Relaxed structures from a DFT study of randomly placed W atoms on Si sites in WSi2 (I4/mmm); 3.2 per 100 lattice sites, or 5% of the Si sites

They can include metastable forms, forms that only their symmetry keeps from distorting, and reference structures, such as a clean host or a free molecule. Many lattices were held, and may come from another functional. Learned potentials proposed many of the starting structures, and made any amorphous part.

A periodic cell (120 Si and 69 W atoms), relaxed in PBEsol with the lattice free:
189
Lattice="-11.2686 4.8133 3.9209 6.4494 9.6098 7.8912 1.5854 8.0125 -11.8203" pbc="T T T"
Si 0.002 9.597 -10.51
Si 1.609 8.016 -9.17
Si -4.847 11.214 -9.153
Si -1.621 11.209 -9.189
Si 1.595 11.229 -9.181
W -0.004 6.396 -7.885
W -3.221 9.608 -7.856
W 0.003 9.611 -7.891
W 3.204 9.639 -7.872
W -9.647 12.841 -7.871
W -6.442 12.846 -7.854
Si -1.605 7.98 -6.599
Si 1.6 8.015 -6.582
Si -8.052 11.223 -6.566
Si -4.866 11.24 -6.589
Si -1.603 11.236 -6.602
Si 1.601 11.24 -6.575
Si -8.059 14.446 -6.563
Si 1.533 14.375 -6.551
Si -3.223 6.396 -5.272
Si -0.007 6.397 -5.262
Si -6.442 9.615 -5.262
Si -0.023 9.612 -5.271
Si 3.198 9.641 -5.251
Si -3.242 12.826 -5.262
Si 3.263 12.905 -5.282
W -3.221 9.638 -5.228
Si -6.455 12.839 -5.242
Si -0.024 12.817 -5.243
Si -6.432 16.049 -5.23
Si -0.031 16.001 -5.233
Si 3.072 16.029 -5.202
Si 6.607 16.021 -5.176
W -1.599 4.792 -3.958
W -4.841 8.014 -3.951
W 1.575 8.019 -3.965
W -8.052 11.225 -3.95
W 4.802 11.235 -3.951
W -1.617 7.987 -3.943
W -4.855 11.237 -3.928
W -1.621 11.232 -3.927
W 1.579 11.234 -3.949
W -4.842 14.417 -3.936
W -1.633 14.403 -3.936
W 1.569 14.412 -3.92
W 4.826 14.462 -3.929
W -1.582 17.562 -3.904
W 1.585 17.639 -3.924
W -4.822 17.669 -3.917
Si -0.002 6.383 -2.656
Si -9.665 9.61 -2.665
Si 3.193 9.625 -2.67
Si 3.195 12.828 -2.652
Si 0.007 3.204 -2.637
Si -3.261 6.345 -2.63
Si -6.459 9.625 -2.638
Si -3.232 9.612 -2.618
Si -0.013 9.632 -2.647
Si -3.24 12.842 -2.624
Si -0.007 12.833 -2.627
Si -6.48 12.856 -2.645
Si -3.229 16.021 -2.624
Si 0.002 15.99 -2.616
Si 3.208 16.022 -2.627
Si 6.45 16.019 -2.611
Si -6.461 16.074 -2.647
Si -3.113 19.167 -2.564
Si -0.027 19.163 -2.569
Si 3.229 19.187 -2.612
Si 1.541 8.051 -1.355
W -5.033 4.656 -1.302
Si -1.625 4.796 -1.322
Si 1.591 4.814 -1.328
Si -8.045 8.028 -1.328
Si -4.829 8 -1.323
Si -1.631 8.002 -1.32
Si -8.069 11.224 -1.333
Si -4.85 11.232 -1.316
Si -1.636 11.232 -1.311
Si 1.593 11.219 -1.307
Si 4.782 11.254 -1.339
Si -1.62 14.415 -1.301
Si 1.607 14.406 -1.297
Si 4.827 14.404 -1.301
Si -4.85 14.45 -1.322
Si -1.597 17.582 -1.274
Si 1.606 17.606 -1.284
Si 4.841 17.603 -1.301
Si -4.886 17.705 -1.333
Si -1.56 20.834 -1.249
W 3.129 6.477 -0.117
W -3.2 3.193 0.004
W 0.01 3.203 0
W -6.447 6.447 0.014
W -3.229 6.398 -0.016
W -0.012 6.401 -0.013
W -9.667 9.618 -0.038
W -6.452 9.615 -0.013
W -3.233 9.61 -0.032
W -0.058 9.632 -0.035
W 3.218 9.569 -0.012
W -6.463 12.827 -0.048
W -3.242 12.824 -0.006
W -0.012 12.804 -0.003
W 3.208 12.807 -0.006
W -3.221 16.025 -0.009
W 0.005 16.005 0.005
W 3.226 15.994 -0.005
W -3.176 19.212 0.043
W -0.003 19.205 0.024
Si 1.475 8.043 1.249
Si -8.078 11.234 1.247
Si -4.854 14.445 1.244
Si -4.816 4.803 1.317
Si -1.614 4.794 1.296
Si 1.638 4.822 1.312
Si -4.832 8.016 1.297
Si -1.636 8.006 1.278
Si -8.067 8.055 1.301
Si 1.659 11.13 1.327
Si -4.847 11.22 1.257
Si -1.643 11.231 1.279
Si 4.758 11.162 1.318
Si -1.621 14.425 1.287
Si 1.607 14.389 1.294
Si 4.832 14.388 1.301
Si -4.831 17.631 1.279
Si -1.6 17.608 1.313
Si 1.606 17.593 1.297
Si -8.027 4.834 1.352
Si -6.469 12.85 2.539
Si -9.642 6.429 2.646
Si -6.432 6.424 2.64
Si -3.226 6.406 2.625
Si -0.061 6.387 2.603
Si -6.469 9.593 2.604
Si -3.22 9.592 2.59
Si -0.083 9.665 2.598
Si -3.207 12.845 2.621
Si -0.005 12.793 2.605
Si 3.217 12.764 2.631
Si 6.447 12.816 2.635
Si -3.219 16.041 2.594
Si -0.003 16.015 2.619
Si -3.219 19.217 2.638
Si 3.191 6.523 2.704
W 3.309 9.125 2.674
W -4.797 11.148 3.843
W -4.88 14.502 3.794
W -4.822 4.824 3.917
W -1.624 4.8 3.933
W 1.592 4.844 3.933
W -8.053 8.004 3.926
W -4.817 8.011 3.931
W -1.658 8.002 3.922
W 1.318 8.034 3.942
W -1.658 11.22 3.942
W 1.593 11.174 3.931
W -1.619 14.423 3.915
W 1.591 14.4 3.927
W -4.824 17.597 3.933
W -1.59 17.623 3.932
W 4.851 11.208 3.958
Si -3.228 6.417 5.25
W 3.273 6.899 5.189
Si -3.189 9.572 5.247
Si 3.237 9.579 5.222
W -6.594 9.862 5.224
Si -6.253 12.74 5.185
Si -0.059 12.737 5.167
Si 3.225 12.812 5.233
Si -3.175 16.015 5.229
Si -0.009 16.03 5.221
Si -6.426 6.443 5.255
Si -0.074 9.644 5.279
W -3.559 12.955 5.321
Si -4.874 8.054 6.559
Si -4.691 11.066 6.593
Si -1.669 11.239 6.577
Si 1.629 11.21 6.564
Si 4.857 11.198 6.587
Si -1.579 14.396 6.575
Si -4.801 14.618 6.632
W 3.252 9.617 7.88
W -6.035 12.804 7.901
W -3.158 16.069 7.902
W -0.011 12.741 7.985
W -3.068 12.824 7.978
Si -4.709 14.461 9.239

A periodic cell (120 Si and 69 W atoms), relaxed in PBEsol with the lattice free:
189
Lattice="-11.2887 4.8041 3.9639 6.4356 9.6024 7.8915 -1.5986 7.9855 -11.8257" pbc="T T T"
W -1.631 8.01 -11.789
Si -1.615 8.001 -9.166
Si -1.596 11.195 -9.168
Si -7.97 11.162 -9.127
W -3.217 9.605 -7.859
W 0 9.591 -7.865
W -0.017 12.8 -7.855
W -6.355 9.644 -7.801
W -9.667 12.777 -7.84
W -6.403 12.809 -7.845
Si -1.615 8.001 -6.569
Si -1.607 11.206 -6.558
Si -4.809 7.997 -6.543
Si -11.322 11.223 -6.51
Si -8.043 11.226 -6.515
Si -4.782 11.247 -6.534
Si -11.294 14.389 -6.536
Si 1.598 14.39 -6.55
Si -0.004 6.397 -5.278
Si -3.223 6.397 -5.248
Si -9.676 9.599 -5.206
Si -6.428 9.606 -5.208
Si -3.226 9.614 -5.225
Si -0.009 9.604 -5.24
Si -9.672 12.801 -5.207
Si -6.429 12.816 -5.214
Si -3.202 12.838 -5.224
Si -0.017 12.809 -5.226
Si -9.698 16.016 -5.184
Si 0.029 15.972 -5.238
Si 3.198 16.002 -5.21
Si -6.396 15.921 -5.102
W -1.621 4.789 -3.967
W -8.048 7.988 -3.946
W -4.823 7.996 -3.93
W -1.607 7.995 -3.94
W -11.291 11.199 -3.895
W -8.054 11.198 -3.916
W -4.824 11.219 -3.913
W -1.615 11.2 -3.926
W 1.597 11.185 -3.917
W -8.069 14.379 -3.885
W -4.834 14.407 -3.914
W -1.609 14.405 -3.931
W 1.601 14.397 -3.905
W -8.11 17.566 -3.835
W -5.035 17.674 -3.792
W 0.108 6.262 -2.658
Si 0.01 3.205 -2.625
Si -6.445 6.368 -2.626
Si -3.207 6.408 -2.632
Si -9.659 9.582 -2.639
Si -6.44 9.595 -2.631
Si -3.22 9.602 -2.632
Si -0.01 9.59 -2.618
Si -9.672 12.795 -2.617
Si -6.448 12.798 -2.614
Si -3.212 12.818 -2.617
Si -0.012 12.81 -2.621
Si 3.202 12.787 -2.607
Si -9.7 15.986 -2.576
Si 0.004 16.012 -2.589
Si 3.214 15.995 -2.601
Si -3.169 16.098 -2.643
Si -6.49 15.989 -2.545
Si -6.581 19.207 -2.513
Si -4.801 4.808 -1.332
Si -1.621 4.799 -1.289
Si -8.025 7.937 -1.322
Si -11.283 7.975 -1.314
Si -4.837 7.992 -1.314
Si -1.59 7.981 -1.314
Si 1.62 8.014 -1.288
Si -8.041 11.192 -1.314
Si -4.837 11.206 -1.302
Si -1.614 11.209 -1.3
Si 1.599 11.203 -1.295
Si -8.061 14.411 -1.275
Si -4.827 14.419 -1.287
Si -1.616 14.437 -1.302
Si 1.603 14.4 -1.284
Si 1.622 17.582 -1.276
W -1.602 17.88 -1.307
Si -8.099 17.583 -1.226
Si -4.868 17.599 -1.247
Si -4.961 20.794 -1.184
W -3.177 3.214 0.007
W 0.009 3.183 0.018
W -9.68 6.424 0.009
W -6.436 6.373 -0.013
W -3.219 6.389 -0.009
W 0.023 6.391 -0.014
W -9.625 9.557 -0.039
W -6.467 9.579 -0.003
W -3.225 9.602 -0.025
W 0.006 9.605 0.004
W 3.219 9.599 -0.007
W -9.676 12.806 0.009
W -6.47 12.802 0.003
W -3.228 12.813 0.018
W -0.003 12.812 0.007
W 3.215 12.793 0.01
W -3.229 16.011 0.004
W 0.006 16.008 0.027
W 3.22 16 0.025
W -6.463 15.991 0.054
W -6.489 19.205 0.081
W -3.301 19.222 0.125
Si -1.599 1.616 1.328
Si -4.817 4.818 1.312
Si -1.579 4.792 1.31
Si 1.632 4.804 1.329
Si -8.053 7.933 1.304
Si -4.851 7.968 1.254
Si -1.612 8.006 1.284
Si 1.642 7.988 1.312
Si -8.074 11.206 1.32
Si -4.845 11.194 1.264
Si -1.604 11.201 1.289
Si 1.605 11.201 1.298
Si -8.076 14.404 1.329
Si -4.849 14.392 1.314
Si -1.609 14.41 1.317
Si 1.614 14.398 1.313
Si 4.827 14.387 1.303
Si -1.619 17.599 1.326
Si -4.86 17.591 1.362
Si -9.639 6.334 2.637
Si -6.505 6.299 2.589
Si -3.174 6.349 2.602
Si -6.513 9.549 2.607
Si -3.218 9.58 2.557
Si 0.037 9.571 2.619
Si 3.216 9.608 2.638
Si -6.479 12.813 2.615
Si -3.196 12.824 2.649
Si 0.006 12.802 2.628
Si 3.2 12.782 2.624
Si -3.182 3.234 2.659
Si 0.018 6.408 2.655
Si -9.623 9.55 2.697
Si -6.471 16.001 2.664
Si -3.226 15.994 2.655
Si 0.006 16.001 2.657
Si -6.466 19.193 2.688
W -4.785 7.908 3.793
W -4.936 11.174 3.821
W -1.597 4.814 3.95
W -8.117 7.979 3.944
W -1.654 8.024 3.924
W 1.649 7.985 3.931
W -1.554 11.183 3.874
W 1.62 11.194 3.929
W 4.829 11.219 3.938
W -4.857 14.4 3.945
W 1.624 14.398 3.936
W -8.03 11.197 3.97
W -1.605 14.398 3.966
W -4.851 17.583 3.966
Si 0.101 9.566 5.208
Si -3.42 9.683 5.204
Si 3.23 12.806 5.239
Si -6.45 6.443 5.268
Si -3.166 6.44 5.274
Si -0.058 6.484 5.284
W -6.22 9.33 5.26
Si 3.229 9.611 5.253
W -3.317 12.514 5.271
Si -6.478 12.832 5.272
Si 0.009 12.798 5.255
Si -6.461 15.999 5.265
Si -3.229 15.962 5.268
Si 1.693 11.206 6.541
W -1.729 8.432 6.58
Si -8.015 11.137 6.589
Si -1.588 11.124 6.624
Si -5.061 11.171 6.622
Si 4.834 11.213 6.593
Si -1.681 14.279 6.593
Si -4.851 14.404 6.575
W 3.25 9.608 7.893
W 0.183 9.672 7.922
W -3.482 12.685 7.868
W -6.496 12.846 7.948
W 0.175 12.783 7.853
Si 1.749 11.235 9.196
Si -1.698 11.291 9.193
W -1.694 13.991 9.16
Si -4.867 14.438 9.234

A periodic cell (120 Si and 69 W atoms), relaxed in PBEsol with the lattice free:
189
Lattice="-4.7949 -4.8297 11.8324 -9.6308 9.6549 -0.0186 -6.4159 -9.6351 -7.8877" pbc="T T T"
Si -11.18 -4.871 -6.663
Si -8.008 -8.045 -6.59
Si -14.419 -1.637 -6.581
Si -9.614 -6.452 -5.278
Si -6.402 -6.433 -5.269
Si -9.749 -3.193 -5.295
Si -16.028 -0.002 -5.279
Si -12.841 0.005 -5.268
W -12.633 -3.343 -5.237
W -8 -8.075 -3.971
W -8.089 -4.758 -4.018
W -4.783 -4.817 -3.965
W -8.052 -1.689 -3.973
W -14.427 -1.592 -3.959
W -14.428 1.621 -3.963
W -11.209 1.614 -3.966
W -8.007 -11.232 -3.941
W -11.207 -8.019 -3.947
W -11.157 -4.897 -3.871
W -11.209 -1.532 -3.924
W -6.592 -6.267 -2.65
Si -16.045 -3.203 -2.659
W -6.62 0.036 -2.658
Si -12.841 3.219 -2.651
Si -9.618 -9.651 -2.639
Si -9.539 -6.476 -2.602
Si -12.823 -6.447 -2.617
Si -12.831 -3.203 -2.634
Si -9.636 -3.211 -2.612
Si -6.393 -3.234 -2.621
Si -3.204 -3.2 -2.639
Si -16.03 0.022 -2.65
Si -12.838 0.034 -2.644
Si -9.558 0.024 -2.623
Si -9.66 3.23 -2.642
Si -11.213 -8.053 -1.304
Si -7.99 -8.074 -1.28
Si -14.427 -4.836 -1.328
Si -11.217 -4.835 -1.29
Si -4.783 -4.828 -1.289
Si -8.025 -1.658 -1.264
Si -17.647 -1.599 -1.328
Si -14.429 -1.592 -1.332
Si -11.22 -1.589 -1.312
Si -4.824 -1.58 -1.313
Si -1.604 -1.607 -1.306
Si -11.232 1.625 -1.323
Si -4.815 1.576 -1.305
Si -14.475 1.66 -1.341
Si -8.045 1.676 -1.26
Si -11.236 4.849 -1.324
Si -8.035 4.833 -1.313
Si -8.066 -4.775 -1.22
W -12.789 -9.652 0.012
W -9.607 -9.642 -0.001
W -16.02 -6.423 0.011
W -12.823 -6.435 -0.003
W -9.629 -6.437 0.026
W -6.421 -6.422 0.01
W -16.018 -3.213 -0.002
W -12.808 -3.214 -0.04
W -9.628 -3.207 0.013
W -6.405 -3.218 0.026
W -3.211 -3.205 -0.002
W -16.037 0.004 -0.017
W -12.837 0.012 -0.038
W -9.632 0.007 0.014
W -6.429 0.008 -0.009
W -3.188 -0.007 0.006
W -12.826 3.24 -0.029
W -9.625 3.239 -0.027
W -6.414 3.222 0.005
W -3.188 3.192 -0.001
W -9.646 6.447 -0.022
Si -14.406 -1.558 1.247
Si -11.211 -11.256 1.302
Si -14.406 -8.04 1.32
Si -11.214 -8.044 1.304
Si -8.019 -8.042 1.316
Si -17.642 -4.799 1.286
Si -14.391 -4.848 1.26
Si -11.223 -4.829 1.31
Si -8.015 -4.818 1.332
Si -4.81 -4.803 1.31
Si -17.646 -1.605 1.276
Si -11.238 -1.587 1.29
Si -8.021 -1.603 1.319
Si -4.805 -1.61 1.307
Si -1.595 -1.607 1.306
Si -14.431 1.623 1.274
Si -11.235 1.63 1.251
Si -8.026 1.627 1.306
Si -4.802 1.604 1.3
Si -11.24 4.851 1.281
Si -8.033 4.858 1.282
Si -12.806 -9.649 2.634
Si -9.611 -9.649 2.632
Si -16.032 -6.406 2.611
Si -12.802 -6.438 2.629
Si -9.615 -6.426 2.643
Si -6.412 -6.424 2.647
Si -19.239 -3.199 2.602
W -15.912 -3.185 2.642
Si -12.858 -3.214 2.599
Si -9.617 -3.213 2.638
Si -3.207 -3.205 2.639
Si -16.049 0.006 2.604
Si -12.837 0.034 2.579
Si -9.628 0.014 2.633
Si -6.408 0 2.642
Si -3.216 -0.026 2.631
Si -9.631 3.249 2.586
Si -12.872 3.275 2.582
Si -6.416 3.258 2.626
Si -9.618 6.45 2.617
Si -6.416 -3.205 2.65
W -11.296 1.707 3.765
W -14.414 -8.018 3.921
W -11.207 -8.038 3.932
W -8.017 -8.046 3.939
W -20.83 -4.812 3.928
W -17.64 -4.79 3.921
W -4.814 -4.811 3.94
W -17.647 -1.596 3.935
W -11.249 -1.641 3.89
W -7.992 -1.628 3.924
W -4.802 -1.606 3.945
W -14.401 -1.546 3.949
W -14.452 1.616 3.904
W -7.978 1.631 3.912
W -8.044 4.815 3.946
W -11.227 4.86 3.909
W -11.204 -11.25 3.952
W -14.403 -4.855 3.95
W -11.239 -4.817 3.952
W -8.023 -4.826 3.95
Si -12.818 -9.643 5.222
Si -9.615 -9.628 5.241
Si -12.801 -6.463 5.244
Si -16.05 -6.393 5.22
Si -9.608 -6.43 5.241
Si -6.404 -6.428 5.241
Si -19.242 -3.21 5.236
Si -12.813 -3.2 5.249
Si -9.603 -3.191 5.25
Si -3.198 -3.212 5.244
Si -16.033 0.038 5.236
Si -12.744 0.04 5.201
Si -6.424 -0.011 5.249
Si -9.654 3.147 5.214
Si -12.823 3.233 5.188
Si -16.023 -3.196 5.256
Si -6.413 -3.209 5.254
W -9.797 0.164 5.289
Si -11.206 -8.041 6.544
Si -7.98 -8.026 6.573
Si -14.417 -4.812 6.56
Si -11.209 -4.834 6.568
Si -8.001 -4.827 6.577
Si -4.809 -4.82 6.569
Si -17.625 -1.594 6.562
Si -14.446 -1.554 6.555
Si -11.179 -1.587 6.595
Si -8.028 -1.567 6.57
Si -4.805 -1.617 6.577
Si -14.396 1.63 6.551
W -11.249 1.601 6.564
Si -8.017 1.562 6.6
Si -11.238 4.794 6.55
W -12.845 -3.133 7.835
W -9.605 -6.453 7.875
W -6.405 -6.436 7.879
W -9.594 -3.253 7.901
W -6.404 -3.219 7.887
W -3.208 -3.213 7.873
W -16.032 0.013 7.867
W -12.848 -0.023 7.932
W -12.88 3.277 7.907
W -9.544 -0.073 7.977
Si -8.002 -4.841 9.2
Si -4.808 -4.823 9.191
Si -7.969 -1.655 9.213
Si -11.198 -1.634 9.229
Si -14.434 1.62 9.184
Si -11.211 1.594 9.187
Si -6.384 -3.238 10.525
Si -9.595 -0.017 10.524
Si -12.835 3.232 10.508
W -11.221 1.615 11.809
